Relaxed structures: R-3m BaGeF6(10-10) on Fm-3m NaF(100)

1 cell of BaGeF6(10-10) on 5 of NaF(100), with [1-210] along [01-3]; the film is strained by +1.8% and −1.1% in the plane and +0.4% along its normal. The learned potential PET-MAD placed the film on the substrate, for up to three pairs of terminations. DFT then relaxed up to 6 Å on each side of the interface, with the rest of the substrate held and the rest of the film rigid, and the same atoms of each slab alone.

The interface (9 Ba, 94 F, 9 Ge and 40 Na atoms), relaxed in r2SCAN+rVV10:
152
Lattice="3.2144 6.4288 0 -6.4288 3.2144 0 0 0 51.2" pbc="T T F"
Na -1.607 1.605 6.808
F -6.427 3.213 6.772
F -3.212 3.213 6.772
F 0.002 3.213 6.772
Na -4.821 4.819 6.808
Na -1.607 4.819 6.808
Na 1.608 4.819 6.808
F -3.212 6.427 6.772
F 0.002 6.427 6.772
Na -1.607 8.033 6.808
F -1.6 1.611 9.088
Na -6.423 3.217 9.082
Na -3.209 3.217 9.082
Na 0.006 3.217 9.082
F -4.814 4.825 9.088
F -1.6 4.825 9.088
F 1.615 4.825 9.088
Na -3.209 6.432 9.082
Na 0.006 6.432 9.082
F -1.6 8.04 9.088
F 0 0 11.376
Na -1.607 1.607 11.376
F -3.214 3.214 11.376
F 0 3.214 11.376
Na -4.822 4.822 11.376
Na -1.607 4.822 11.376
Na 1.607 4.822 11.376
F -3.214 6.429 11.376
F 0 6.429 11.376
Na -1.607 8.036 11.376
Na 0 0 13.649
F -1.607 1.607 13.649
Na -3.214 3.214 13.649
Na 0 3.214 13.649
F -4.822 4.822 13.649
F -1.607 4.822 13.649
F 1.607 4.822 13.649
Na -3.214 6.429 13.649
Na 0 6.429 13.649
F -1.607 8.036 13.649
F 0 0 15.922
Na -1.607 1.607 15.922
F -3.214 3.214 15.922
F 0 3.214 15.922
Na -4.822 4.822 15.922
Na -1.607 4.822 15.922
Na 1.607 4.822 15.922
F -3.214 6.429 15.922
F 0 6.429 15.922
Na -1.607 8.036 15.922
F -1.6 1.61 18.198
Na -3.217 3.214 18.207
Na 0.004 3.224 18.215
F -4.824 4.825 18.203
F -1.607 4.82 18.218
F 1.612 4.823 18.222
Na -3.212 6.428 18.225
Na 0 6.429 18.214
F -1.608 8.032 18.222
Na -3.21 9.636 18.215
Na -1.597 1.611 20.452
F -6.394 3.218 20.523
F -3.239 3.241 20.486
F 0.03 3.202 20.529
Na -4.834 4.825 20.461
Na -1.58 4.821 20.518
Na 1.605 4.833 20.531
F -3.237 6.404 20.542
F 0.001 6.44 20.495
Na -1.612 8.019 20.538
F -1.556 1.596 22.619
Na -3.145 3.181 22.721
F 1.607 4.784 22.782
F -1.616 4.883 22.762
Na -3.205 6.446 22.846
Na 0.034 6.454 22.846
F -1.625 8.072 22.843
Na 3.144 6.418 22.859
Na -0.042 3.249 22.964
F -4.758 4.718 23.446
F -2.674 2.841 24.816
F -0.095 3.094 25.28
F -1.016 0.806 25.352
Ba -4.732 4.129 26.047
Ge -1.508 2.365 26.096
F 1.282 5.01 26.806
F -2.938 1.615 26.9
F -1.927 3.97 26.855
F -3.632 6.181 27.309
F -2.589 8.421 27.286
F -0.451 1.965 27.515
Ge -4.051 7.755 28.115
Ba -0.819 6.05 28.251
F -4.486 3.948 28.867
F 2.008 6.109 28.93
F 0.945 3.837 28.966
F -2.991 7.25 29.489
F -3.152 1.841 29.595
F -1.994 4.046 29.606
Ba -0.322 1.832 30.29
Ge -3.54 3.442 30.313
F -5.084 2.846 31.036
F -3.911 5.051 31.037
F -0.75 6.091 30.97
F 0.585 3.98 31.685
F 1.756 6.184 31.686
F -2.578 2.941 31.753
Ge 0.211 5.587 32.414
Ba -3.005 7.196 32.415
F -0.214 1.805 33.076
F -1.334 4.989 33.142
F -0.161 7.194 33.143
F -5.308 2.909 33.792
F -4.137 5.113 33.792
F 1.172 5.084 33.859
Ba -2.469 2.91 34.521
Ge -5.682 4.516 34.521
F -0.798 0.704 35.249
F 0.375 2.908 35.249
F -2.893 7.163 35.182
F -1.558 5.052 35.898
F -0.387 7.256 35.898
F -4.721 4.013 35.965
Ba 1.281 5.053 36.627
Ge -1.932 6.659 36.627
F -2.357 2.877 37.288
F -3.476 6.061 37.355
F -2.304 8.265 37.356
F -1.022 0.766 38.004
F 0.149 2.97 38.004
F -0.971 6.155 38.071
Ge -1.392 2.37 38.725
Ba -4.589 3.98 38.768
F -2.921 1.758 39.461
F -1.778 3.963 39.467
F 1.274 5.04 39.523
F -3.753 6.167 40.098
F -2.65 8.422 40.073
F -0.413 1.873 40.165
Ba -0.94 6.171 40.86
Ge -4.106 7.747 40.899
F -4.412 3.874 41.531
F 0.824 3.904 41.706
F 1.91 6.112 41.695
F -3.06 7.246 42.228
F -3.09 1.794 42.295
F -1.944 4.063 42.273
Ba -0.218 1.784 42.862
Ge -3.48 3.423 43.055
F -5.023 2.835 43.731
F -3.911 5.021 43.709
F -2.416 2.897 44.394

The strained slab of R-3m BaGeF6(10-10) alone (9 Ba, 54 F and 9 Ge atoms), relaxed in r2SCAN+rVV10:
72
Lattice="3.2144 6.4288 0 -6.4288 3.2144 0 0 0 33.6" pbc="T T F"
F -2.507 2.923 6.927
F -0.984 0.807 7.593
F 0.088 3.014 7.607
Ge -1.444 2.393 8.266
Ba -4.705 4.034 8.458
F -2.976 1.726 9.03
F -1.856 4.008 9.044
F 1.36 5.02 9.091
F -3.619 6.141 9.614
F -2.527 8.345 9.625
F -0.516 1.929 9.788
Ge -4.032 7.715 10.421
Ba -0.772 6.07 10.461
F 0.933 3.822 11.232
F -4.506 3.95 11.155
F 2.044 6.072 11.237
F -2.988 7.196 11.796
F -3.146 1.85 11.851
F -2.004 4.053 11.86
Ba -0.335 1.836 12.552
Ge -3.532 3.442 12.595
F -0.74 6.085 13.249
F -5.074 2.841 13.315
F -3.901 5.045 13.316
F -2.568 2.935 14.031
F 0.595 3.975 13.964
F 1.766 6.179 13.964
Ge 0.221 5.582 14.693
Ba -2.995 7.19 14.694
F -0.204 1.8 15.355
F -1.324 4.984 15.421
F -0.151 7.188 15.422
F -5.298 2.903 16.07
F -4.127 5.107 16.07
F 1.182 5.078 16.137
Ba -2.46 2.904 16.8
Ge -5.672 4.51 16.799
F -0.788 0.698 17.527
F 0.385 2.902 17.528
F -2.883 7.157 17.461
F -4.711 4.007 18.244
F -1.548 5.046 18.176
F -0.377 7.25 18.177
Ba 1.29 5.047 18.906
Ge -1.922 6.653 18.905
F -2.347 2.871 19.567
F -3.467 6.055 19.633
F -2.294 8.26 19.634
F -1.013 0.76 20.282
F 0.159 2.964 20.283
F -0.961 6.15 20.35
Ge -1.382 2.365 21.004
Ba -4.579 3.974 21.046
F -2.911 1.752 21.74
F -1.768 3.957 21.746
F 1.283 5.035 21.802
F -0.403 1.867 22.443
F -3.743 6.161 22.376
F -2.64 8.416 22.352
Ba -0.93 6.166 23.138
Ge -4.096 7.742 23.178
F -4.403 3.869 23.81
F 0.833 3.898 23.985
F 1.92 6.106 23.973
F -3.05 7.241 24.506
F -3.08 1.788 24.574
F -1.934 4.058 24.551
Ba -0.208 1.778 25.14
Ge -3.47 3.417 25.334
F -5.014 2.829 26.009
F -3.902 5.016 25.988
F -2.406 2.891 26.673
